Relaxed point defects in InNbO3 (P1)

Each is one defect in a periodic cell, named by the atoms that it adds and removes. Nearby atoms may have rearranged, and its site needn't be the most stable one. Unless it was free, the lattice is the bulk crystal's, which may come from another functional.

O in place of one Nb atom (In16Nb15O49, charge -1), loosely relaxed in r2SCAN:
80
Lattice="7.4775 -4.3421 6.1965 0.0232 8.6981 6.178 -11.1991 2.1543 6.1638" pbc="T T T"
O 0.475 0.249 1.808
In -2.17 0.972 2.956
Nb 1.846 1.005 3.01
O 1.608 -0.557 4.143
O -4.225 1.738 4.101
O 0.533 2.058 4.181
O -3.178 3.94 5.293
O 3.136 -2.572 5.489
O -0.427 4.061 5.645
O -1.91 1.539 5.798
O -5.79 2.762 5.949
Nb -0.051 2.086 6.075
Nb -3.804 2.339 6.12
Nb -1.818 5.432 6.115
Nb 1.879 -1.082 6.175
O -3.454 6.63 6.35
O 3.25 0.198 6.387
O -4.235 0.299 6.387
O 0.407 0.224 6.459
O -0.647 6.789 6.505
O 1.844 2.653 6.582
O -5.322 3.791 6.939
In -5.468 6.183 7.307
In -2.19 -0.293 7.471
In 6.022 0.086 7.678
O 1.932 -1.762 7.905
O -2.09 4.714 7.891
O -9.407 4.776 7.92
O -3.283 2.228 7.963
O -0.435 2.436 8.044
O 4.112 2.307 8.11
O -7.819 2.383 8.261
In 1.726 3.463 8.887
In -6.001 3.301 9.106
Nb -1.848 3.153 9.168
Nb -5.596 9.634 9.191
In 3.751 0.348 9.448
In -3.225 6.444 9.476
In 0.042 6.627 9.488
In -7.534 6.639 9.593
In -6.923 -0.255 9.682
In -10.604 6.429 9.727
O 0.363 -2.368 9.904
O -3.31 4.208 10.235
O -5.681 7.989 10.241
In 1.09 -0.436 10.297
O -2.287 1.617 10.275
O 5.46 1.608 10.304
O -0.534 3.95 10.333
O -7.896 4.071 10.323
O 4.236 4.145 10.277
In -4.457 1.291 10.55
O -0.586 -0.149 11.451
O -3.441 -0.292 11.777
O -6.921 6.117 11.794
O 0.42 6.143 11.776
O -4.137 6.246 11.779
O 1.819 3.526 11.987
O -5.624 3.626 12.049
O -9.508 10.044 11.99
Nb -3.728 4.447 12.144
Nb 3.719 4.292 12.218
Nb -3.758 -2.126 12.252
Nb -1.758 0.997 12.287
Nb -7.513 4.362 12.288
Nb -0.018 4.359 12.307
Nb -5.604 7.704 12.306
O -3.544 2.254 12.398
O -7.048 8.807 12.41
O -0.484 2.338 12.636
O -1.916 4.664 12.696
O 5.531 4.753 12.695
In -8.625 9.165 13.691
O -4.282 4.467 14.129
O 3.281 4.602 14.121
O 0.493 4.418 14.159
O -5.641 7.005 14.156
Nb -5.494 5.388 15.333
In -1.62 5.284 16.004
O -4.146 6.128 16.487

O in place of one Nb atom (In16Nb15O49, charge -3), loosely relaxed in r2SCAN:
80
Lattice="7.4775 -4.3421 6.1965 0.0232 8.6981 6.178 -11.1991 2.1543 6.1638" pbc="T T T"
O 0.492 0.267 1.84
In -1.989 0.754 2.84
O 1.607 -0.559 4.184
O -4.166 1.75 4.209
O 0.452 1.965 4.223
O -7.151 1.53 4.267
O 3.258 -2.486 5.425
O -3.192 3.963 5.566
O -0.494 4.032 5.801
O -1.854 1.456 5.964
Nb -0.016 2.25 6.064
Nb 1.818 -1.049 6.175
Nb -3.732 2.204 6.177
Nb 3.703 2.2 6.193
Nb -1.894 5.514 6.248
In 5.428 -0.896 6.331
O 3.287 0.198 6.341
In -7.58 1.994 6.313
O -5.601 2.83 6.358
O -3.38 6.713 6.431
O -4.322 0.297 6.605
O -0.562 6.796 6.561
O 0.419 0.184 6.669
O 1.834 2.599 6.674
In -5.532 6.222 7.215
O 2.249 -1.824 7.822
In -1.487 0.029 7.886
O -9.399 4.808 8.029
O -1.956 4.801 8.043
O -4.18 8.853 8.04
O 4.209 2.287 8.107
O -3.365 2.461 8.074
O -0.531 2.293 8.16
O -7.801 2.293 8.34
In 3.252 5.933 8.996
In -5.739 3.365 9.1
In 1.62 2.976 9.249
In -10.885 6.341 9.173
In 4.346 -0.125 9.347
Nb -9.262 3.176 9.254
Nb -1.885 3.239 9.29
Nb 5.615 3.171 9.278
In -0.047 6.653 9.486
O 0.705 -1.629 9.65
In -3.647 6.622 9.731
In -4.165 0.34 9.799
O -5.615 8.017 10.346
O -2.105 1.613 10.411
O 5.591 1.584 10.404
O -0.477 4.015 10.382
O 4.134 4.006 10.353
O -7.975 4.051 10.407
O -3.312 4.145 10.4
In -8.087 7.597 10.574
In 1.533 0.1 10.978
O 0.471 6.197 11.833
O -9.46 10.173 11.781
O -3.292 -0.305 11.884
O -0.463 -0.3 11.864
O -6.976 6.117 11.874
O -4.226 6.202 11.918
O -5.614 3.649 11.995
O 1.856 3.694 12.051
Nb 3.727 4.452 12.208
Nb -3.669 -2.194 12.326
Nb -1.769 1.025 12.341
Nb -3.761 4.234 12.327
Nb -0.053 4.415 12.394
Nb -5.517 7.606 12.446
O -7.223 8.606 12.522
O -0.427 2.393 12.658
O -1.887 4.839 12.735
O -3.267 2.412 12.784
O 5.547 4.839 12.792
O 0.488 4.635 14.231
O -4.164 4.66 14.262
O -5.759 7.018 14.273
In -2.089 5.724 15.318
Nb 1.969 5.413 15.389
O -4.25 6.298 16.525

O in place of one Nb atom (In16Nb15O49, charge -5), loosely relaxed in r2SCAN:
80
Lattice="7.4775 -4.3421 6.1965 0.0232 8.6981 6.178 -11.1991 2.1543 6.1638" pbc="T T T"
O 0.542 0.151 2.09
In -1.583 0.8 2.776
In -0.163 4.055 3.076
In 3.97 -2.165 3.407
O 2.096 -0.462 4.238
O -4.252 2.003 4.166
O 0.499 2.008 4.16
O -0.588 3.971 5.5
O -3.251 4.06 5.647
O 3.333 -2.403 5.7
O -1.83 1.505 5.877
Nb -3.688 2.156 6.024
Nb -7.436 2.23 6.104
Nb 0.062 2.269 6.118
Nb 1.886 -1.04 6.159
Nb -1.842 5.456 6.209
O -0.227 6.487 6.236
O -4.064 0.209 6.355
O 0.484 0.287 6.39
O -3.19 6.818 6.423
In 5.528 -0.778 6.552
O 3.324 0.312 6.572
O -5.529 2.624 6.64
O 1.876 2.749 6.611
In -1.893 -0.738 6.661
O 5.562 -3.759 6.764
In -5.852 5.648 6.801
In 1.241 6.823 7.792
O 1.809 -1.604 8.034
O -3.25 2.481 8.03
O -7.862 2.646 8.018
O -0.403 2.588 8.031
O 4.185 2.583 8.04
O -9.476 4.931 8.002
O -1.824 4.936 8.037
In 1.827 3.28 8.977
In -5.474 2.796 9.071
Nb -9.295 3.245 9.214
Nb -1.9 3.191 9.233
In -3.532 -0.532 9.421
In 0.253 -0.071 9.48
In -3.94 6.436 9.457
In 3.589 0.227 9.635
In -7.563 6.646 9.581
In -0.746 6.427 9.987
O -1.759 1.639 10.343
O 5.482 1.612 10.322
O -3.3 4.118 10.287
O 0.423 -2.279 10.372
O -7.927 4.241 10.385
O -0.48 4.207 10.361
O 4.346 4.274 10.382
O -5.675 8.211 10.365
In -10.052 8.769 10.62
O -2.548 -0.761 11.615
O -3.736 0.199 11.768
O 0.578 6.243 11.825
O -4.187 6.267 11.771
O -5.588 3.719 11.926
O -6.98 6.305 11.86
O -0.14 -0.11 11.963
O 1.9 3.705 12.033
O -9.068 9.912 12.179
Nb -1.91 1.016 12.307
Nb 0.102 4.295 12.344
Nb -7.371 4.364 12.264
Nb -3.602 4.419 12.337
Nb 3.938 4.425 12.363
Nb -5.595 7.648 12.405
O -0.438 2.44 12.643
O -3.132 2.557 12.637
O -1.811 5.011 12.604
O -6.757 9.073 12.799
O -4.273 4.569 14.118
O 0.437 4.667 14.244
O -5.514 7.097 14.244
O 3.233 4.649 14.26
Nb -5.557 5.381 15.426
Nb 1.864 5.42 15.375
O -3.925 6.042 16.262

O in place of one In atom (In15Nb16O49, charge +1, atomic moments summing to 1.5 μB), loosely relaxed in r2SCAN:
80
Lattice="7.4775 -4.3421 6.1965 0.0232 8.6981 6.178 -11.1991 2.1543 6.1638" pbc="T T T"
O 0.388 0.289 1.958
In -1.91 0.802 2.66
In 0.176 4.392 3.417
O -4.111 1.952 4.143
O 1.854 -0.503 4.2
O 0.592 2.069 4.178
O 3.242 -2.437 5.634
O -1.781 1.522 5.728
O -3.203 4.058 5.658
O -0.48 4.085 5.664
In -1.766 -0.671 5.965
Nb -3.696 2.234 6.011
Nb -7.4 2.018 6.062
Nb 0.058 2.276 6.052
Nb 1.911 -0.995 6.216
Nb -1.859 5.561 6.278
O -3.951 0.166 6.388
O 0.388 0.228 6.426
O -3.322 6.784 6.394
O 3.369 0.221 6.494
O 5.664 -3.814 6.605
O -5.528 2.574 6.602
O 1.95 2.606 6.621
O -0.467 6.813 6.578
In 5.662 -0.733 6.91
In -5.556 6.647 7.502
O 1.839 -1.664 8.009
O -7.865 2.402 8.035
O -3.185 2.428 8.007
O 4.344 2.463 8.05
O -0.367 2.598 8.021
O -9.193 4.851 8.01
O -3.974 9.024 8.062
O -1.993 5.032 8.157
In 3.518 6.174 8.831
In -5.702 3.009 8.991
In 1.764 3.024 9.077
In 0.178 6.496 9.147
Nb -9.301 3.141 9.199
Nb -1.845 3.071 9.183
Nb -5.518 9.653 9.17
In 0.396 -0.15 9.52
In -3.473 6.184 9.533
In 3.762 0.093 9.581
In -4.041 0.214 9.825
In -7.835 6.593 9.766
O -1.891 7.604 9.965
O -1.843 1.561 10.339
O 4.359 4.193 10.321
O -5.492 8.118 10.328
O 0.589 -2.414 10.36
O 5.692 1.646 10.366
O -0.376 4.009 10.367
O -7.856 4.095 10.359
O -3.169 4.151 10.352
O -4.036 6.188 11.686
O -0.37 -0.377 11.824
O -6.842 6.163 11.824
O 0.467 6.262 11.81
O -3.145 -0.308 11.934
O -9.249 10.226 11.987
O -5.492 3.596 12.123
O 1.993 3.756 12.062
Nb -3.584 -2.186 12.228
Nb 0.074 4.446 12.155
Nb 3.871 4.508 12.152
Nb -3.642 4.195 12.3
Nb -7.404 4.367 12.256
Nb -5.364 7.589 12.337
Nb -1.567 1.026 12.409
O -3.119 2.39 12.603
O -6.861 8.866 12.628
O -0.121 2.308 12.702
O -1.736 4.792 12.811
O 0.672 4.494 14.193
O -3.951 4.823 14.203
O -5.501 7.063 14.171
In -2.065 6.172 14.585
Nb -5.51 5.347 15.37
O -4.097 6.332 16.552

O in place of one In atom (In15Nb16O49, charge -1), loosely relaxed in r2SCAN:
80
Lattice="7.4775 -4.3421 6.1965 0.0232 8.6981 6.178 -11.1991 2.1543 6.1638" pbc="T T T"
O 0.533 0.289 1.885
In -1.699 0.933 2.863
In 0.055 4.287 3.187
O 1.957 -0.46 4.165
O -4.191 2.028 4.171
O 0.465 2.018 4.158
O 3.273 -2.451 5.586
O -0.46 4.09 5.62
O -1.85 1.584 5.826
O -3.219 4.154 5.768
Nb -3.693 2.341 6.046
Nb -7.374 2.326 6.108
Nb 0.035 2.259 6.126
Nb 1.89 -0.991 6.159
Nb -1.691 5.542 6.222
O 0.449 0.278 6.397
O 3.337 0.289 6.446
O -3.214 6.822 6.392
In -1.96 -0.705 6.523
O -4.186 0.313 6.458
O -5.581 2.794 6.489
O -0.298 6.805 6.586
O 1.898 2.642 6.681
In -5.342 5.796 6.918
In 1.779 6.917 7.811
O 1.967 -1.569 8.008
O -7.96 2.479 8.004
O -0.443 2.553 8.038
O -9.342 4.95 8.017
O -3.269 2.475 8.057
O 4.228 2.537 8.057
O -1.773 4.962 8.05
In 3.711 -0.148 9.135
In 1.789 2.686 9.107
Nb -1.964 3.234 9.191
Nb 5.592 3.215 9.239
Nb -9.264 3.287 9.249
In -0.233 -0.06 9.41
In -3.739 0.038 9.384
In 3.993 6.307 9.607
In -7.637 6.678 9.601
In -3.766 6.683 9.607
In -0.546 6.423 9.707
O 0.471 -2.322 10.342
O -5.56 0.75 10.298
O -5.573 8.183 10.325
O -1.85 1.712 10.365
O 5.715 1.718 10.38
O -0.438 4.199 10.371
O 4.239 4.238 10.355
O -7.927 4.259 10.357
O -3.206 4.284 10.358
O -3.251 -0.212 11.845
O -0.508 -0.232 11.77
O -4.225 6.317 11.84
O 0.53 6.259 11.838
O -6.96 6.285 11.865
O -5.566 3.728 12.032
O 1.923 3.679 12.089
O -9.305 10.247 12.087
Nb -3.691 -2.031 12.19
Nb -7.4 4.433 12.238
Nb -3.703 4.447 12.253
Nb 0.072 4.401 12.263
Nb -1.801 1.223 12.404
In -5.542 1.345 12.444
Nb 3.779 4.404 12.371
Nb -5.617 7.762 12.446
O -3.276 2.483 12.586
O -7.013 9.046 12.589
O -0.377 2.457 12.689
O -1.829 4.829 12.805
O 5.673 4.854 12.82
O 0.504 4.747 14.222
O 3.34 4.715 14.237
O -4.149 4.847 14.194
O -5.684 7.274 14.316
In -1.927 5.197 15.237
Nb 1.856 5.456 15.42
O -4.142 6.348 16.538

O in place of one In atom (In15Nb16O49, charge -3), loosely relaxed in r2SCAN:
80
Lattice="7.4775 -4.3421 6.1965 0.0232 8.6981 6.178 -11.1991 2.1543 6.1638" pbc="T T T"
O 0.456 0.324 1.88
In -2.024 0.848 2.869
Nb 1.828 1.026 3.035
O 1.854 -0.511 4.175
O -4.188 1.895 4.196
O 0.531 2.049 4.187
O 3.247 -2.409 5.638
O -3.201 4.057 5.592
O -0.447 4.108 5.645
O -1.852 1.52 5.89
Nb -7.454 2.231 6.125
Nb -3.76 2.277 6.063
Nb -0.004 2.267 6.102
Nb 1.882 -1.028 6.219
Nb -1.846 5.537 6.21
O -4.155 0.267 6.477
O 0.437 0.298 6.465
O 3.289 0.283 6.474
In 1.948 5.785 6.519
O -3.25 6.836 6.457
O -0.419 6.794 6.466
O -5.579 2.7 6.621
O 1.879 2.677 6.629
In -1.794 -0.571 6.954
O 1.827 -1.59 8.045
O -3.254 2.484 8.042
O -7.877 2.588 8.035
O -0.409 2.592 8.044
O -9.355 4.915 8.01
O -1.902 4.921 8.023
O 4.208 2.495 8.072
In 1.816 3.115 9.041
O -5.558 5.415 8.996
Nb -1.881 3.211 9.21
In -5.703 3.285 9.219
In 4.055 0.037 9.407
In -10.892 6.381 9.378
In -0.111 6.496 9.437
In -3.858 0.305 9.463
In -3.726 6.388 9.475
In -7.362 6.472 9.484
In 3.707 6.48 9.47
In 0.514 -0.019 9.597
O -1.907 1.636 10.331
O -5.623 8.136 10.314
O 0.53 -2.272 10.358
O 5.55 1.674 10.359
O -7.89 4.119 10.354
O -0.46 4.147 10.364
O -3.225 4.195 10.362
O 4.245 4.209 10.37
O -0.47 -0.262 11.793
O -4.192 6.262 11.826
O -3.274 -0.245 11.866
O -6.984 6.256 11.865
O 0.425 6.306 11.853
O -5.579 3.733 12.013
O 1.883 3.847 11.953
O -9.293 10.266 12.034
Nb -3.738 -2.078 12.241
Nb 0.045 4.416 12.247
Nb -7.451 4.397 12.259
Nb -3.691 4.386 12.307
Nb 3.724 4.362 12.282
Nb -1.761 1.155 12.379
Nb -5.524 7.66 12.387
In -5.523 1.368 12.592
O -3.28 2.446 12.606
O -6.99 8.99 12.551
O -0.461 2.49 12.664
O -1.847 4.863 12.804
O 5.629 4.874 12.791
O -4.147 4.734 14.218
O 0.48 4.687 14.226
O 3.319 4.76 14.214
O -5.616 7.105 14.204
In -1.849 5.226 15.225
Nb -5.589 5.407 15.398
Nb 1.866 5.371 15.405
O -4.174 6.276 16.563

O in place of one In atom (In15Nb16O49, charge +2, atomic moments summing to 0.7 μB), loosely relaxed in r2SCAN:
80
Lattice="7.4775 -4.3421 6.1965 0.0232 8.6981 6.178 -11.1991 2.1543 6.1638" pbc="T T T"
O 0.263 0.408 1.975
In -1.852 0.544 2.483
O -4.089 2.005 4.129
O 0.557 2.142 4.142
O 1.788 -0.471 4.183
O -6.869 1.878 4.179
O 3.248 -2.391 5.615
O -1.778 1.556 5.691
O -3.24 4.092 5.715
O -0.48 4.132 5.681
In -1.758 -0.637 5.988
Nb -3.679 2.261 6.021
Nb 0.045 2.322 6.026
Nb -7.385 2.039 6.076
Nb 1.879 -0.985 6.224
Nb -1.853 5.61 6.309
O -3.911 0.154 6.385
O 0.368 0.244 6.392
O -3.323 6.831 6.428
O 5.662 -3.771 6.539
O 3.377 0.204 6.513
O -5.52 2.563 6.634
O 1.949 2.6 6.591
O -0.491 6.872 6.588
In 5.477 -0.606 7.139
In -5.496 6.699 7.514
O 1.786 -1.644 8.01
O -7.919 2.388 8.034
O -3.169 2.427 8.005
O 4.304 2.463 8.029
O -0.352 2.609 8.009
O -9.148 4.868 7.993
O -3.886 9.068 8.07
O -2.011 5.045 8.168
In 3.539 6.253 8.82
In -5.651 2.884 9.046
In 1.782 3.061 9.037
Nb -1.82 3.105 9.175
Nb -9.32 3.182 9.192
Nb -5.463 9.678 9.205
In 0.03 -0.323 9.329
In 0.296 6.447 9.31
In -3.899 0.149 9.631
In -3.475 6.155 9.566
In -10.923 6.637 9.641
In -7.745 6.526 9.666
In 3.472 0.29 9.788
O -1.842 7.6 9.981
O -1.801 1.611 10.341
O -7.888 4.101 10.339
O 4.338 4.209 10.278
O -5.418 8.134 10.326
O 5.616 1.643 10.376
O -3.198 4.121 10.353
O -0.382 4.073 10.357
O -4.027 6.166 11.697
O -0.349 -0.382 11.795
O -6.812 6.147 11.787
O 0.481 6.269 11.785
O -3.116 -0.304 11.865
O 2.006 3.779 12.044
O -9.244 10.228 11.979
O -5.515 3.53 12.13
Nb 3.849 4.542 12.074
Nb -3.57 -2.153 12.167
Nb -7.403 4.379 12.232
Nb 0.048 4.437 12.175
Nb -3.638 4.164 12.311
Nb -5.345 7.587 12.34
Nb -1.551 1.039 12.381
O -3.103 2.377 12.623
O -6.831 8.872 12.63
O -0.132 2.348 12.659
O -1.748 4.772 12.804
O 0.751 4.476 14.186
O -4.017 4.683 14.219
O -5.472 7.024 14.151
In -1.901 5.657 15.011
Nb -5.522 5.307 15.337
O -4.096 6.276 16.534

O in place of one In atom (In15Nb16O49, charge -2, atomic moments summing to 0.7 μB), loosely relaxed in r2SCAN:
80
Lattice="7.4775 -4.3421 6.1965 0.0232 8.6981 6.178 -11.1991 2.1543 6.1638" pbc="T T T"
O 0.475 0.341 1.876
In -2.027 0.815 2.883
Nb 1.826 1.037 3.037
O 1.873 -0.495 4.172
O -4.201 1.885 4.2
O 0.537 2.057 4.184
O 3.255 -2.404 5.635
O -3.203 4.055 5.587
O -0.448 4.105 5.629
O -1.854 1.525 5.905
Nb -7.457 2.232 6.111
Nb -3.758 2.27 6.053
Nb 0.002 2.267 6.109
Nb 1.879 -1.034 6.21
Nb -1.846 5.534 6.203
In 5.691 -0.764 6.526
O -4.151 0.258 6.469
O 0.44 0.3 6.453
O 3.288 0.288 6.468
O -3.248 6.836 6.451
O -0.414 6.795 6.454
O -5.576 2.695 6.649
O 1.882 2.675 6.624
In 1.942 5.812 6.585
In -1.774 -0.55 6.99
O 1.821 -1.602 8.034
O -3.265 2.478 8.05
O -7.839 2.62 8.043
O -0.406 2.591 8.043
O -1.892 4.917 8.013
O -9.332 4.952 8.032
O 4.216 2.503 8.057
In 1.801 3.143 9.049
O -5.569 5.37 8.958
In -5.794 3.263 9.113
Nb -1.89 3.199 9.203
In 4 0.057 9.427
In -10.911 6.381 9.414
In -0.145 6.502 9.431
In -3.88 0.314 9.522
In -3.716 6.378 9.456
In 3.714 6.455 9.488
In 0.536 -0.005 9.62
In -7.289 6.41 9.555
O -1.912 1.633 10.331
O 5.555 1.671 10.344
O -7.849 4.15 10.324
O -5.664 8.108 10.29
O 0.536 -2.262 10.359
O -3.214 4.204 10.357
O -0.46 4.156 10.356
O 4.261 4.226 10.368
O -0.468 -0.258 11.793
O -7 6.258 11.832
O -4.214 6.253 11.805
O 0.426 6.314 11.844
O -3.27 -0.242 11.866
O 1.883 3.864 11.943
O -5.577 3.713 12.014
O -9.288 10.265 12.06
Nb -3.741 -2.077 12.237
Nb 0.041 4.425 12.232
Nb -7.447 4.383 12.281
Nb -3.691 4.388 12.285
Nb 3.728 4.362 12.283
Nb -1.753 1.163 12.392
Nb -5.523 7.667 12.383
O -6.99 8.993 12.542
O -3.276 2.449 12.601
O -0.454 2.497 12.644
O -1.853 4.873 12.815
O 5.637 4.875 12.798
O -4.143 4.74 14.215
O 0.465 4.682 14.224
O 3.315 4.76 14.213
O -5.63 7.102 14.193
In -1.865 5.113 15.218
Nb -5.574 5.412 15.394
Nb 1.85 5.366 15.39
O -4.156 6.288 16.55

Nb in place of one O atom (In16Nb17O47, charge +1), loosely relaxed in r2SCAN:
80
Lattice="7.4775 -4.3421 6.1965 0.0232 8.6981 6.178 -11.1991 2.1543 6.1638" pbc="T T T"
O 0.489 0.281 1.848
In -2.036 0.804 2.771
O -4.248 2.128 4.102
O 0.584 2.145 4.137
O 1.762 -0.488 4.168
O -0.697 4.008 5.541
Nb -1.935 0.157 5.641
O 3.135 -2.408 5.659
O -3.402 4.231 5.706
Nb -3.62 2.272 5.984
Nb 1.884 -0.972 6.146
Nb -7.386 2.242 6.091
Nb -0.037 2.271 6.078
O -3.869 0.094 6.234
O 0.084 0.19 6.193
Nb -1.811 5.565 6.2
O 3.32 0.243 6.478
O -0.361 6.77 6.466
O -3.263 6.874 6.453
O -5.548 2.533 6.569
O 1.891 2.476 6.593
O 5.636 -3.798 6.748
In -5.285 5.545 6.686
In 5.542 -0.353 7.221
In 1.725 6.485 7.637
O 1.631 -1.508 7.984
O -3.178 2.422 7.973
O -7.907 2.556 8.004
O -0.403 2.607 7.988
O 4.223 2.586 8.026
O -9.411 4.942 8.008
O -1.892 4.968 8.03
In 1.791 3.229 8.938
Nb 1.838 -3.19 9.209
In -5.732 3.085 9.152
Nb -9.353 3.218 9.194
Nb -1.908 3.246 9.168
In -3.525 0.106 9.292
In -7.364 6.756 9.285
In -10.902 6.388 9.44
In -6.905 0.015 9.48
In -3.731 6.456 9.475
In 3.513 0.227 9.618
In 0.253 0.23 9.697
In -0.426 6.632 9.815
O 0.44 -2.298 10.347
O -1.81 1.652 10.306
O -7.84 4.065 10.318
O -3.235 4.157 10.333
O -0.414 4.177 10.328
O -5.623 8.244 10.288
O 5.507 1.727 10.356
O 4.412 4.376 10.414
O -4.235 6.196 11.743
O -3.263 -0.25 11.796
O -6.913 6.262 11.814
O -0.484 -0.247 11.85
O 0.368 6.266 11.94
O 1.948 3.73 11.971
O -9.316 10.168 12.03
O -5.596 3.634 12.101
Nb -3.735 -2.036 12.233
Nb 0.086 4.275 12.2
Nb -7.45 4.438 12.172
Nb -3.668 4.424 12.28
Nb 3.749 4.451 12.255
Nb -5.583 7.68 12.335
Nb -1.864 1.154 12.382
O -3.3 2.445 12.606
O -6.948 8.991 12.631
O -0.438 2.452 12.693
O -1.823 4.881 12.701
In -1.052 6.762 13.866
O -4.138 4.736 14.209
O 0.487 4.735 14.18
O 3.378 4.877 14.221
O -5.567 7.166 14.181
Nb -5.592 5.379 15.332
In -2.152 4.926 15.985
O -4.031 6.198 16.544

Nb in place of one O atom (In16Nb17O47, charge +3, atomic moments summing to 1.3 μB), loosely relaxed in r2SCAN:
80
Lattice="7.4775 -4.3421 6.1965 0.0232 8.6981 6.178 -11.1991 2.1543 6.1638" pbc="T T T"
O 0.445 0.343 1.907
In -1.953 1.404 2.529
Nb 1.847 1.079 3.053
O 0.67 2.257 4.187
O 1.556 -0.418 4.333
O -3.966 1.67 4.352
Nb -2.44 0.334 5.236
O -0.564 4.125 5.637
O 3.297 -2.39 5.662
O -3.392 4.225 5.68
O -0.705 0.696 5.965
Nb -7.488 2.187 6.115
Nb 0.189 2.476 6.088
Nb 2.012 -1.18 6.179
Nb -3.885 2.482 6.172
Nb -1.824 5.584 6.219
O -4.077 0.172 6.445
O 5.653 -3.797 6.611
O 3.073 0.36 6.554
O 1.954 2.828 6.626
O -0.412 6.804 6.56
O -3.291 6.853 6.593
O -5.675 2.604 6.805
In -5.58 5.762 6.82
In 1.8 6.101 7.404
O -3.033 2.346 7.93
O -0.299 2.634 8.036
O -9.348 4.927 8.014
O -1.961 4.917 8.03
O 1.779 -1.583 8.05
O 4.286 2.415 8.067
O -7.949 2.514 8.071
In -11.095 6.328 9.145
In -3.544 0.224 9.244
In 1.811 3.033 9.224
Nb -1.768 3.231 9.189
In 3.892 0.207 9.31
In -5.824 3.078 9.282
In -6.88 -0.071 9.42
In -3.469 6.382 9.432
In -7.443 6.637 9.469
In 0.361 -0.066 9.571
In -0.328 7.12 9.761
O -1.866 1.651 10.328
O 0.672 -2.278 10.45
O 5.493 1.718 10.423
O -7.815 3.989 10.376
O -0.35 4.131 10.361
O -3.149 4.191 10.369
O 4.332 4.284 10.411
O -5.636 8.148 10.353
O -0.466 -0.291 11.844
O -6.938 6.215 11.823
O -3.263 -0.247 11.873
O -4.167 6.229 11.885
O -5.547 3.699 11.983
O 1.936 3.761 12.023
O 0.336 6.38 12.04
O -9.302 10.139 12.073
Nb -3.699 -2.084 12.24
Nb 0.049 4.383 12.233
Nb 3.796 4.334 12.279
Nb -7.375 4.362 12.258
Nb -3.684 4.398 12.25
Nb -1.784 1.146 12.365
In -5.335 1.268 12.363
Nb -5.613 7.642 12.352
O -0.395 2.471 12.647
O -3.267 2.42 12.653
O -7 8.95 12.699
O -1.802 4.867 12.791
In -1.572 7.019 13.563
O 0.577 4.634 14.238
O -4.102 4.689 14.243
O 3.429 4.896 14.221
O -5.643 7.084 14.23
Nb -5.537 5.377 15.354
Nb 1.902 5.367 15.376
In -2.122 4.832 15.729
O -4.027 6.149 16.564

Nb in place of one O atom (In16Nb17O47, charge +7), loosely relaxed in r2SCAN:
80
Lattice="7.4775 -4.3421 6.1965 0.0232 8.6981 6.178 -11.1991 2.1543 6.1638" pbc="T T T"
O 0.145 0.128 1.902
In -2.034 1.203 2.849
Nb 1.478 0.751 2.986
In 3.757 -2.131 3.295
O 1.614 -0.739 4.17
O 0.513 1.886 4.195
O -4.184 1.857 4.291
O -0.482 4.061 5.599
O 3.231 -2.425 5.72
O -3.287 4.146 5.664
O -1.803 1.589 6
O -9.28 1.597 6.084
Nb -7.376 2.18 6.13
Nb -3.662 2.327 6.13
Nb 0.098 2.308 6.081
O 3.226 0.283 6.179
O -7.725 4.164 6.174
Nb -1.787 5.505 6.159
Nb 1.657 -1.183 6.26
O -0.302 6.725 6.315
O 1.977 2.806 6.4
In 5.553 -0.901 6.472
O -3.228 6.788 6.527
O 0.464 0.285 6.565
O -3.939 0.253 6.668
O -5.511 2.547 6.74
In 1.837 5.834 7.011
In -5.12 6.048 7.133
In -1.653 -0.045 7.605
O 4.27 2.523 7.823
O -1.741 4.891 8.011
O 1.801 -1.622 8.132
O -3.19 2.532 8.142
O -0.311 2.528 8.073
O -9.424 4.818 8.155
Nb -7.456 4.802 8.324
O -7.89 2.775 8.367
In -5.039 3.296 9.141
Nb -1.663 3.296 9.209
Nb -5.495 9.714 9.238
In 1.871 3.165 9.258
In -11.011 6.455 9.271
In 4.055 -0.007 9.413
In -4.253 0.081 9.625
In 0.803 0.052 9.674
In -0.195 6.417 9.71
In -3.326 6.585 9.716
O -7.468 4.978 10.228
In -8.135 7.889 10.227
O 5.523 1.709 10.337
O -3.212 4.191 10.336
O 4.156 4.186 10.321
O -1.728 1.627 10.412
O 0.494 -2.238 10.495
O -0.364 4.005 10.532
O -5.786 8.165 10.475
O -5.562 3.633 11.829
O -4.365 6.213 11.838
O -3.148 -0.341 11.886
O 0.459 6.088 12.055
Nb -1.92 1.127 12.21
O 1.914 3.559 12.186
Nb -7.465 4.189 12.188
Nb 3.768 4.457 12.216
Nb -3.757 4.365 12.272
Nb -0.02 4.167 12.535
Nb -5.323 7.85 12.464
O -3.272 2.4 12.653
O 5.631 4.83 12.652
O -6.962 8.955 12.708
O -1.871 4.756 12.781
O -0.438 2.26 13.205
O -4.149 4.727 14.207
O -5.597 7.123 14.211
O 3.337 4.715 14.281
O 0.45 4.6 14.41
In -2.084 5.774 15.004
Nb -5.644 5.381 15.315
O -4.188 6.367 16.457
Nb -3.718 6.474 18.332
